Relaxed structures from a DFT study of Zr on Rh's site at the top of the slip by 1/6[11-2] on (111) in Rh (Fm-3m)

They can include metastable forms and reference structures, such as a clean host or a free molecule. Learned potentials proposed many of the starting structures, and made any amorphous part.

A guest at one site (Rh119Zr), relaxed in r2SCAN with the slip held:
120
Lattice="8.0634 -4.6554 0 0 9.3109 0 -0.5913 1.2104 22.0072" pbc="T T T"
Rh 5.377 -1.553 1.061
Rh 1.344 0.776 1.062
Rh 4.03 0.776 1.065
Rh 6.72 0.776 1.061
Rh -0.002 3.105 1.065
Rh 2.688 3.104 1.063
Rh 5.377 3.104 1.065
Rh 1.344 5.432 1.062
Rh 4.032 5.432 1.06
Rh 6.72 5.431 1.061
Rh 0 7.759 1.06
Rh 2.688 7.757 1.066
Rh 4.03 -0.775 3.251
Rh 6.72 -0.776 3.256
Rh 0.001 1.553 3.251
Rh 2.687 1.552 3.262
Rh 5.374 1.552 3.251
Rh 1.345 3.878 3.252
Rh 4.031 3.878 3.251
Rh 6.718 3.879 3.254
Rh 0.001 6.207 3.254
Rh 2.688 6.208 3.256
Rh 5.376 6.208 3.253
Rh 1.345 8.535 3.251
Rh 5.391 -0.008 5.423
Rh 6.716 2.322 5.448
Rh 0.006 4.653 5.45
Rh 2.689 4.674 5.423
Rh 5.369 4.655 5.447
Rh 4.033 6.991 5.45
Rh -0.019 9.3 5.416
Rh 6.724 -2.332 5.452
Rh 2.689 0.001 5.452
Rh 1.346 2.328 5.452
Rh 4.031 2.327 5.452
Rh 1.343 6.989 5.452
Rh 5.379 -1.551 7.642
Rh 1.336 0.772 7.623
Rh 4.036 0.772 7.643
Rh 6.722 0.771 7.635
Rh 0.008 3.103 7.647
Rh 2.686 3.11 7.642
Rh 5.369 3.1 7.643
Rh 1.348 5.434 7.641
Rh 4.029 5.435 7.635
Rh 6.717 5.427 7.634
Rh -0.005 7.758 7.635
Rh 2.692 7.767 7.648
Rh 4.038 -0.798 9.845
Rh 6.716 -0.772 9.828
Rh -0.033 1.561 9.807
Rh 5.409 1.557 9.813
Rh 1.327 3.895 9.841
Rh 4.053 3.907 9.813
Rh 6.725 3.882 9.827
Rh 0 6.207 9.832
Rh 2.69 6.203 9.826
Rh 5.376 6.208 9.832
Rh 1.333 8.501 9.808
Zr 2.684 1.549 9.929
Rh 4.784 -1.905 12.125
Rh 7.475 -1.893 12.11
Rh 0.76 0.439 12.092
Rh 6.123 0.442 12.11
Rh 4.761 2.749 12.107
Rh 7.469 2.763 12.112
Rh 0.743 5.095 12.124
Rh 3.445 5.082 12.11
Rh 6.128 5.087 12.112
Rh 2.098 7.421 12.11
Rh 3.483 0.389 12.19
Rh 2.079 2.822 12.188
Rh 7.477 -3.443 14.293
Rh 3.437 -1.14 14.342
Rh 6.124 -1.118 14.3
Rh 2.096 1.21 14.305
Rh 4.792 1.217 14.318
Rh 7.47 1.215 14.304
Rh 0.73 3.547 14.342
Rh 3.45 3.54 14.318
Rh 6.135 3.542 14.304
Rh 2.094 5.863 14.299
Rh 4.787 5.861 14.304
Rh 0.757 8.198 14.293
Rh 6.129 -2.67 16.492
Rh 2.093 -0.341 16.498
Rh 4.786 -0.342 16.5
Rh 7.468 -0.339 16.497
Rh 0.752 1.984 16.498
Rh 3.44 1.986 16.496
Rh 6.13 1.99 16.499
Rh 2.097 4.315 16.5
Rh 4.788 4.314 16.499
Rh 7.472 4.314 16.492
Rh 0.752 6.643 16.492
Rh 3.44 6.637 16.496
Rh 4.784 -1.895 18.688
Rh 7.471 -1.892 18.689
Rh 0.751 0.434 18.685
Rh 3.441 0.433 18.689
Rh 6.128 0.435 18.688
Rh 2.097 2.762 18.687
Rh 4.784 2.763 18.688
Rh 7.474 2.763 18.688
Rh 0.752 5.091 18.688
Rh 3.441 5.09 18.687
Rh 6.129 5.091 18.689
Rh 2.096 7.417 18.69
Rh 7.472 -3.444 20.879
Rh 3.44 -1.117 20.88
Rh 6.129 -1.117 20.878
Rh 2.096 1.211 20.877
Rh 4.783 1.212 20.881
Rh 7.472 1.211 20.879
Rh 0.754 3.538 20.879
Rh 3.439 3.536 20.88
Rh 6.128 3.538 20.879
Rh 2.096 5.865 20.878
Rh 4.784 5.865 20.879
Rh 0.754 8.194 20.88

A guest at one site (Rh119Zr), relaxed in r2SCAN with the slip held:
120
Lattice="8.0634 -4.6554 0 0 9.3109 0 -0.5913 1.2104 22.0072" pbc="T T T"
Rh 5.376 -1.552 1.06
Rh 1.344 0.776 1.063
Rh 4.031 0.777 1.056
Rh 6.72 0.776 1.061
Rh 0 3.103 1.056
Rh 2.687 3.103 1.056
Rh 5.375 3.103 1.062
Rh 1.344 5.433 1.06
Rh 4.032 5.431 1.061
Rh 6.72 5.431 1.054
Rh 0.001 7.759 1.055
Rh 2.687 7.759 1.056
Rh 4.049 -0.785 3.225
Rh 1.345 3.899 3.225
Rh 6.702 3.87 3.224
Rh 6.726 -0.778 3.256
Rh 5.371 1.548 3.257
Rh 0.001 1.552 3.253
Rh 2.687 1.551 3.254
Rh 4.026 3.877 3.257
Rh -0.001 6.212 3.257
Rh 2.69 6.213 3.256
Rh 5.379 6.204 3.256
Rh 1.344 8.536 3.253
Rh 2.699 -0.006 5.431
Rh 5.379 -0.004 5.447
Rh 1.345 2.343 5.431
Rh 6.716 2.326 5.448
Rh 0.002 4.659 5.45
Rh 2.686 4.661 5.448
Rh 5.372 4.653 5.447
Rh -0.013 9.301 5.424
Rh 6.727 -2.331 5.46
Rh 4.025 2.323 5.46
Rh 1.345 6.991 5.46
Rh 4.035 6.984 5.451
Rh 5.374 -1.552 7.647
Rh 6.719 0.775 7.646
Rh -0.012 3.123 7.65
Rh 5.376 3.104 7.642
Rh 1.343 5.43 7.647
Rh 4.03 5.431 7.645
Rh 6.7 5.431 7.645
Rh -0.01 7.742 7.646
Zr 1.349 0.78 7.696
Rh 4.052 0.774 7.652
Rh 2.697 3.121 7.65
Rh 2.699 7.74 7.653
Rh 4.021 -0.769 9.836
Rh 6.713 -0.774 9.839
Rh 5.393 1.556 9.833
Rh 1.345 3.868 9.834
Rh 4.045 3.892 9.833
Rh 6.724 3.883 9.82
Rh 0 6.194 9.832
Rh 2.687 6.201 9.839
Rh 5.365 6.214 9.831
Rh -0.037 1.55 9.882
Rh 2.738 1.581 9.884
Rh 1.324 8.503 9.882
Rh 4.786 -1.892 12.117
Rh 0.759 0.438 12.13
Rh 3.437 0.424 12.133
Rh 6.121 0.44 12.118
Rh 2.085 2.764 12.133
Rh 4.777 2.758 12.116
Rh 7.475 2.763 12.107
Rh 0.754 5.091 12.117
Rh 3.441 5.081 12.118
Rh 6.13 5.093 12.107
Rh 7.468 -1.871 12.152
Rh 2.114 7.402 12.152
Rh 7.471 -3.447 14.304
Rh 3.444 -1.121 14.315
Rh 6.127 -1.115 14.304
Rh 2.096 1.21 14.307
Rh 4.784 1.212 14.303
Rh 7.471 1.213 14.298
Rh 0.752 3.542 14.314
Rh 3.441 3.538 14.304
Rh 6.129 3.539 14.297
Rh 2.098 5.865 14.304
Rh 4.786 5.863 14.298
Rh 0.75 8.193 14.303
Rh 6.127 -2.669 16.491
Rh 2.097 -0.342 16.494
Rh 4.785 -0.34 16.493
Rh 7.472 -0.34 16.493
Rh 0.753 1.986 16.492
Rh 3.441 1.987 16.491
Rh 6.129 1.987 16.49
Rh 2.096 4.314 16.492
Rh 4.785 4.314 16.49
Rh 7.471 4.313 16.489
Rh 0.752 6.642 16.492
Rh 3.441 6.64 16.493
Rh 4.785 -1.893 18.684
Rh 7.473 -1.893 18.683
Rh 0.752 0.435 18.682
Rh 3.439 0.435 18.685
Rh 6.129 0.435 18.685
Rh 2.095 2.761 18.684
Rh 4.784 2.762 18.684
Rh 7.473 2.763 18.684
Rh 0.753 5.09 18.683
Rh 3.441 5.089 18.685
Rh 6.128 5.09 18.682
Rh 2.097 7.417 18.685
Rh 7.473 -3.445 20.874
Rh 3.441 -1.118 20.874
Rh 6.127 -1.117 20.878
Rh 2.095 1.211 20.875
Rh 4.785 1.21 20.874
Rh 7.472 1.211 20.874
Rh 0.753 3.539 20.875
Rh 3.442 3.538 20.879
Rh 6.127 3.538 20.874
Rh 2.097 5.866 20.874
Rh 4.784 5.865 20.874
Rh 0.752 8.192 20.878

A guest at one site (Rh119Zr), relaxed in r2SCAN with the slip held:
120
Lattice="8.0634 -4.6554 0 0 9.3109 0 -0.5913 1.2104 22.0072" pbc="T T T"
Rh 4.05 0.765 1.028
Rh 6.701 5.42 1.029
Rh 1.344 5.453 1.028
Rh 5.38 -1.557 1.061
Rh 1.344 0.776 1.055
Rh 6.726 0.774 1.062
Rh 0 3.104 1.055
Rh 2.688 3.103 1.056
Rh 5.371 3.099 1.062
Rh 4.025 5.429 1.062
Rh -0.002 7.766 1.062
Rh 2.69 7.766 1.062
Rh -0.016 1.542 3.227
Rh 2.703 1.542 3.227
Rh 1.344 3.899 3.227
Rh 4.037 -0.777 3.255
Rh 6.726 -0.78 3.263
Rh 5.379 1.549 3.256
Rh 4.026 3.875 3.264
Rh 6.715 3.878 3.255
Rh 0.001 6.212 3.254
Rh 2.687 6.212 3.255
Rh 5.371 6.204 3.254
Rh 1.344 8.542 3.264
Rh 6.698 -2.327 5.458
Rh 2.7 -0.018 5.459
Rh 5.376 0 5.458
Zr 1.342 2.326 5.453
Rh 4.054 2.328 5.46
Rh 6.72 2.328 5.457
Rh -0.01 4.674 5.456
Rh 2.699 4.675 5.458
Rh 5.375 4.655 5.457
Rh 1.344 6.984 5.458
Rh 4.032 6.983 5.457
Rh -0.012 9.292 5.458
Rh 4.025 0.779 7.648
Rh 1.344 5.425 7.646
Rh 6.726 5.435 7.646
Rh 5.371 -1.547 7.655
Rh 1.344 0.76 7.685
Rh 6.715 0.775 7.657
Rh -0.012 3.111 7.685
Rh 2.701 3.112 7.681
Rh 5.379 3.107 7.656
Rh 4.036 5.432 7.656
Rh 0.002 7.753 7.655
Rh 2.686 7.755 7.657
Rh 4.024 -0.775 9.834
Rh -0.008 1.548 9.849
Rh 2.689 1.553 9.843
Rh 5.373 1.558 9.841
Rh 1.345 3.881 9.843
Rh 6.725 3.881 9.832
Rh -0.003 6.2 9.834
Rh 2.692 6.202 9.84
Rh 5.379 6.211 9.832
Rh 6.704 -0.762 9.878
Rh 4.048 3.888 9.878
Rh 1.35 8.514 9.877
Rh 4.786 -1.894 12.114
Rh 7.475 -1.892 12.126
Rh 0.755 0.435 12.127
Rh 3.442 0.433 12.121
Rh 6.125 0.435 12.124
Rh 2.095 2.761 12.117
Rh 4.785 2.761 12.129
Rh 7.472 2.763 12.114
Rh 0.753 5.092 12.121
Rh 3.439 5.091 12.129
Rh 6.128 5.09 12.112
Rh 2.095 7.415 12.123
Rh 7.471 -3.446 14.3
Rh 3.44 -1.119 14.299
Rh 6.127 -1.117 14.302
Rh 2.097 1.211 14.301
Rh 4.784 1.211 14.303
Rh 7.471 1.21 14.299
Rh 0.754 3.539 14.299
Rh 3.441 3.538 14.303
Rh 6.13 3.539 14.299
Rh 2.096 5.865 14.301
Rh 4.785 5.866 14.3
Rh 0.753 8.193 14.304
Rh 6.128 -2.669 16.488
Rh 2.097 -0.341 16.489
Rh 4.785 -0.342 16.49
Rh 7.474 -0.341 16.487
Rh 0.752 1.987 16.486
Rh 3.439 1.987 16.49
Rh 6.129 1.986 16.488
Rh 2.095 4.313 16.489
Rh 4.784 4.314 16.489
Rh 7.473 4.315 16.489
Rh 0.752 6.642 16.489
Rh 3.44 6.641 16.488
Rh 4.783 -1.894 18.679
Rh 7.472 -1.893 18.679
Rh 0.753 0.433 18.683
Rh 3.441 0.434 18.68
Rh 6.127 0.435 18.682
Rh 2.096 2.762 18.679
Rh 4.786 2.762 18.679
Rh 7.472 2.763 18.679
Rh 0.753 5.09 18.68
Rh 3.442 5.091 18.683
Rh 6.127 5.089 18.679
Rh 2.097 7.418 18.678
Rh 7.473 -3.445 20.867
Rh 3.44 -1.118 20.873
Rh 6.129 -1.118 20.868
Rh 2.096 1.211 20.867
Rh 4.786 1.21 20.872
Rh 7.472 1.21 20.867
Rh 0.753 3.539 20.875
Rh 3.44 3.539 20.868
Rh 6.128 3.538 20.873
Rh 2.096 5.865 20.868
Rh 4.783 5.865 20.873
Rh 0.753 8.196 20.873

A guest at one site (Rh119Zr), relaxed in r2SCAN with the slip held:
120
Lattice="8.0634 -4.6554 0 0 9.3109 0 -0.5913 1.2104 22.0072" pbc="T T T"
Rh 1.329 0.766 1.034
Rh 4.047 0.767 1.033
Rh 2.688 3.122 1.033
Rh 5.381 -1.552 1.059
Rh 6.724 0.772 1.059
Rh 0.006 3.1 1.067
Rh 5.369 3.1 1.069
Rh 1.346 5.437 1.059
Rh 4.03 5.436 1.059
Rh 6.715 5.427 1.059
Rh -0.005 7.758 1.059
Rh 2.688 7.766 1.068
Rh 4.043 -0.794 3.263
Rh 6.719 -0.776 3.262
Rh -0.024 1.552 3.26
Zr 2.688 1.552 3.261
Rh 5.399 1.552 3.263
Rh 1.332 3.898 3.261
Rh 4.044 3.899 3.262
Rh 6.72 3.879 3.262
Rh 0.001 6.207 3.262
Rh 2.688 6.207 3.262
Rh 5.375 6.207 3.262
Rh 1.333 8.516 3.261
Rh 6.716 -2.324 5.465
Rh 2.689 -0.019 5.492
Rh 5.369 0.004 5.457
Rh 1.33 2.338 5.492
Rh 4.045 2.335 5.492
Rh 6.723 2.332 5.466
Rh 2.688 4.648 5.455
Rh -0.005 4.657 5.465
Rh 5.38 4.656 5.465
Rh 1.345 6.98 5.465
Rh 4.031 6.978 5.465
Rh 0.006 9.315 5.456
Rh 5.368 -1.55 7.654
Rh 1.346 0.777 7.661
Rh 4.031 0.775 7.661
Rh 6.714 0.781 7.655
Rh -0.02 3.113 7.688
Rh 2.687 3.103 7.66
Rh 5.398 3.116 7.688
Rh 1.342 5.424 7.653
Rh 4.033 5.424 7.654
Rh 6.725 5.437 7.655
Rh 2.687 7.737 7.689
Rh 0.007 7.761 7.655
Rh 4.032 -0.777 9.845
Rh 6.719 -0.774 9.841
Rh -0.001 1.549 9.846
Rh 2.689 1.553 9.837
Rh 5.375 1.551 9.845
Rh 1.344 3.88 9.844
Rh 4.031 3.879 9.845
Rh 6.72 3.88 9.839
Rh 0.001 6.208 9.839
Rh 2.689 6.205 9.839
Rh 5.376 6.208 9.838
Rh 1.342 8.536 9.846
Rh 4.784 -1.894 12.117
Rh 7.472 -1.892 12.12
Rh 0.752 0.434 12.119
Rh 3.44 0.434 12.117
Rh 6.129 0.434 12.116
Rh 2.096 2.76 12.114
Rh 4.785 2.762 12.118
Rh 7.472 2.762 12.115
Rh 0.752 5.091 12.117
Rh 3.44 5.091 12.115
Rh 6.128 5.09 12.116
Rh 2.097 7.418 12.12
Rh 7.472 -3.445 14.297
Rh 3.441 -1.117 14.298
Rh 6.129 -1.117 14.298
Rh 2.096 1.211 14.295
Rh 4.784 1.211 14.297
Rh 7.472 1.21 14.297
Rh 0.754 3.538 14.296
Rh 3.439 3.537 14.295
Rh 6.128 3.538 14.297
Rh 2.097 5.865 14.296
Rh 4.784 5.865 14.297
Rh 0.753 8.194 14.298
Rh 6.127 -2.67 16.483
Rh 2.096 -0.343 16.487
Rh 4.785 -0.341 16.484
Rh 7.471 -0.341 16.486
Rh 0.753 1.986 16.483
Rh 3.439 1.987 16.483
Rh 6.129 1.986 16.483
Rh 2.097 4.315 16.484
Rh 4.786 4.314 16.487
Rh 7.471 4.314 16.483
Rh 0.753 6.643 16.483
Rh 3.44 6.642 16.483
Rh 4.784 -1.893 18.678
Rh 7.473 -1.893 18.672
Rh 0.753 0.434 18.672
Rh 3.44 0.435 18.672
Rh 6.13 0.433 18.677
Rh 2.096 2.763 18.68
Rh 4.784 2.763 18.672
Rh 7.472 2.762 18.678
Rh 0.753 5.089 18.672
Rh 3.44 5.089 18.673
Rh 6.127 5.089 18.677
Rh 2.097 7.42 18.677
Rh 7.453 -3.456 20.841
Rh 4.803 1.2 20.84
Rh 2.097 5.887 20.84
Rh 3.442 -1.11 20.875
Rh 6.133 -1.123 20.874
Rh 2.096 1.211 20.868
Rh 7.479 1.208 20.874
Rh 0.753 3.538 20.868
Rh 3.44 3.538 20.868
Rh 6.124 3.533 20.874
Rh 4.777 5.864 20.874
Rh 0.751 8.2 20.874

A guest at one site (Rh119Zr), relaxed in r2SCAN with the slip held:
120
Lattice="8.0634 -4.6554 0 0 9.3109 0 -0.5913 1.2104 22.0072" pbc="T T T"
Rh 5.376 -1.551 1.067
Zr 1.344 0.775 1.067
Rh 4.054 0.776 1.067
Rh 6.721 0.776 1.066
Rh -0.012 3.123 1.065
Rh 2.699 3.122 1.066
Rh 5.376 3.104 1.067
Rh 1.344 5.431 1.066
Rh 4.031 5.431 1.067
Rh 6.697 5.432 1.066
Rh -0.011 7.741 1.067
Rh 2.7 7.74 1.068
Rh 4.025 -0.772 3.261
Rh 6.714 -0.775 3.269
Rh -0.015 1.56 3.296
Rh 2.704 1.562 3.297
Rh 5.38 1.555 3.27
Rh 1.343 3.873 3.26
Rh 4.037 3.88 3.269
Rh 6.726 3.883 3.261
Rh 0.002 6.203 3.269
Rh 2.686 6.201 3.269
Rh 5.372 6.211 3.269
Rh 1.343 8.517 3.296
Rh 6.701 -2.317 5.496
Rh 2.688 0 5.47
Rh 5.371 0.005 5.463
Rh 1.344 2.327 5.469
Rh 4.05 2.339 5.497
Rh 6.726 2.329 5.463
Rh -0.002 4.649 5.462
Rh 2.69 4.649 5.463
Rh 5.38 4.661 5.463
Rh 1.344 6.961 5.496
Rh 4.025 6.985 5.463
Rh 0 9.311 5.469
Rh 5.373 -1.551 7.656
Rh 1.344 0.775 7.653
Rh 4.032 0.776 7.662
Rh 6.72 0.776 7.656
Rh 0 3.104 7.661
Rh 2.688 3.104 7.661
Rh 5.378 3.105 7.657
Rh 1.344 5.429 7.656
Rh 4.031 5.431 7.656
Rh 6.72 5.431 7.661
Rh 0 7.759 7.661
Rh 2.688 7.76 7.661
Rh 4.031 -0.778 9.835
Rh 6.719 -0.775 9.838
Rh 0.002 1.552 9.836
Rh 2.688 1.552 9.836
Rh 5.376 1.553 9.84
Rh 1.341 3.88 9.834
Rh 4.032 3.88 9.839
Rh 6.72 3.88 9.835
Rh 0.001 6.206 9.839
Rh 2.688 6.206 9.839
Rh 5.375 6.208 9.838
Rh 1.344 8.535 9.837
Rh 4.785 -1.893 12.113
Rh 7.473 -1.894 12.112
Rh 0.752 0.435 12.11
Rh 3.44 0.436 12.114
Rh 6.129 0.434 12.113
Rh 2.098 2.761 12.113
Rh 4.783 2.762 12.114
Rh 7.472 2.763 12.113
Rh 0.752 5.09 12.112
Rh 3.439 5.089 12.113
Rh 6.128 5.09 12.112
Rh 2.097 7.419 12.114
Rh 7.472 -3.445 14.291
Rh 3.441 -1.118 14.291
Rh 6.126 -1.117 14.295
Rh 2.096 1.211 14.292
Rh 4.786 1.21 14.292
Rh 7.472 1.211 14.291
Rh 0.753 3.538 14.291
Rh 3.443 3.54 14.297
Rh 6.128 3.538 14.291
Rh 2.096 5.866 14.291
Rh 4.783 5.866 14.291
Rh 0.753 8.192 14.295
Rh 6.129 -2.67 16.476
Rh 2.096 -0.341 16.476
Rh 4.786 -0.342 16.481
Rh 7.473 -0.342 16.476
Rh 0.753 1.987 16.484
Rh 3.44 1.986 16.477
Rh 6.128 1.986 16.482
Rh 2.096 4.314 16.477
Rh 4.782 4.313 16.482
Rh 7.473 4.314 16.476
Rh 0.753 6.644 16.482
Rh 3.44 6.642 16.482
Rh 3.459 0.424 18.645
Rh 0.753 5.111 18.646
Rh 6.109 5.079 18.645
Rh 4.789 -1.898 18.679
Rh 7.472 -1.893 18.672
Rh 0.753 0.435 18.672
Rh 6.135 0.433 18.679
Rh 2.096 2.762 18.673
Rh 4.78 2.757 18.679
Rh 7.47 2.769 18.679
Rh 3.434 5.088 18.679
Rh 2.098 7.425 18.679
Rh 7.457 -3.454 20.846
Rh 2.112 1.203 20.845
Rh 0.753 3.556 20.846
Rh 3.446 -1.119 20.872
Rh 6.134 -1.121 20.88
Rh 4.788 1.206 20.872
Rh 7.474 1.216 20.871
Rh 3.435 3.534 20.881
Rh 6.123 3.537 20.872
Rh 2.095 5.87 20.872
Rh 4.78 5.862 20.872
Rh 0.753 8.201 20.881
